Relaxed structures: P-4m2 HgCdTe2(001) [zincblende (100)] on I4/mmm Sr4As2O(001)

2 cells of HgCdTe2(001) on 2 of Sr4As2O(001), with [110] along [1-10]; the film is strained by +5.0% and +5.0% in the plane and −7.6% along its normal. The learned potential PET-MAD placed the film on the substrate, for up to three pairs of terminations. DFT then relaxed up to 6 Å on each side of the interface, with the rest of the substrate held and the rest of the film rigid, and the same atoms of each slab alone.

The interface (12 As, 8 Cd, 8 Hg, 6 O, 24 Sr and 16 Te atoms), relaxed in r2SCAN+rVV10:
74
Lattice="4.8388 4.8388 0 -4.8388 4.8388 0 0 0 60.48" pbc="T T F"
Sr 0.001 0.007 7.049
Sr 0.001 4.846 7.049
As 2.416 2.415 7.582
As 2.416 7.254 7.582
O 0 4.838 9.653
O 0 9.676 9.653
Sr -0.003 2.42 9.782
Sr -2.421 4.838 9.779
Sr 2.418 4.838 9.779
Sr -0.003 7.259 9.782
As -2.419 2.419 12.038
As 2.419 2.419 12.038
Sr 0 0 12.648
Sr 0 4.839 12.648
Sr -2.419 2.419 15.15
Sr 2.419 2.419 15.15
As 0 0 15.76
As 0 4.839 15.76
O -2.419 2.419 17.974
Sr 0 2.419 17.974
O 2.419 2.419 17.974
Sr -2.419 4.839 17.974
Sr 2.419 4.839 17.974
Sr 0 7.258 17.974
As 0 0 20.189
As 0 4.839 20.189
Sr -2.419 2.419 20.799
Sr 2.419 2.419 20.799
Sr 0 0 23.301
Sr 0 4.839 23.301
As -2.419 2.419 23.911
As 2.419 2.419 23.911
Sr -0.042 2.42 26.108
Sr -2.425 4.801 26.126
Sr 2.414 4.877 26.127
O -0.005 0.007 26.179
O -0.006 4.833 26.181
Sr 0.011 7.259 26.168
As 2.368 2.42 28.302
As 2.398 7.259 28.262
Sr 0.032 0.086 28.958
Sr 0.03 4.755 28.956
Hg -1.774 7.264 30.833
Te -1.336 4.742 31.989
Te 3.502 4.947 31.988
Cd -3.795 4.814 33.531
Cd 1.044 4.879 33.532
Te 1.116 2.427 34.993
Te 1.123 7.266 35.037
Hg -1.301 2.427 36.526
Hg -1.301 7.265 36.526
Te -1.301 4.846 38.047
Te 3.538 4.846 38.047
Cd -3.721 4.846 39.556
Cd 1.118 4.846 39.556
Te 1.118 2.426 41.064
Te 1.118 7.265 41.064
Hg -1.301 2.427 42.585
Hg -1.301 7.265 42.585
Te -1.301 4.846 44.107
Te 3.538 4.846 44.107
Cd -3.721 4.846 45.615
Cd 1.118 4.846 45.615
Te 1.118 2.426 47.124
Te 1.118 7.265 47.124
Hg -1.301 2.427 48.645
Hg -1.301 7.265 48.645
Te -1.297 4.841 50.181
Te 3.541 4.852 50.181
Cd -3.718 4.848 51.697
Cd 1.123 4.846 51.7
Te 1.34 2.427 53.291
Te 0.902 7.268 53.288
Hg -1.299 2.419 53.381

The strained slab of P-4m2 HgCdTe2(001) [zincblende (100)] alone (8 Cd, 8 Hg and 16 Te atoms), relaxed in r2SCAN+rVV10:
32
Lattice="4.8388 4.8388 0 -4.8388 4.8388 0 0 0 35.84" pbc="T T F"
Hg -1.356 7.279 7.128
Te -1.358 4.64 7.208
Te 3.479 5.075 7.22
Cd -3.773 4.849 8.803
Cd 1.059 4.848 8.806
Te 1.065 2.429 10.322
Te 1.055 7.269 10.322
Hg -1.36 2.43 11.857
Hg -1.36 7.269 11.857
Te -1.36 4.849 13.378
Te 3.479 4.849 13.378
Cd -3.779 4.849 14.887
Cd 1.06 4.849 14.887
Te 1.06 2.43 16.395
Te 1.06 7.269 16.395
Hg -1.36 2.43 17.916
Hg -1.36 7.269 17.916
Te -1.36 4.849 19.438
Te 3.479 4.849 19.438
Cd -3.779 4.849 20.946
Cd 1.06 4.849 20.946
Te 1.06 2.43 22.455
Te 1.06 7.269 22.455
Hg -1.36 2.43 23.976
Hg -1.36 7.269 23.976
Te -1.355 4.845 25.512
Te 3.482 4.855 25.512
Cd 1.064 4.85 27.031
Cd -3.776 4.851 27.028
Te 1.281 2.43 28.622
Te 0.843 7.271 28.619
Hg -1.358 2.422 28.712
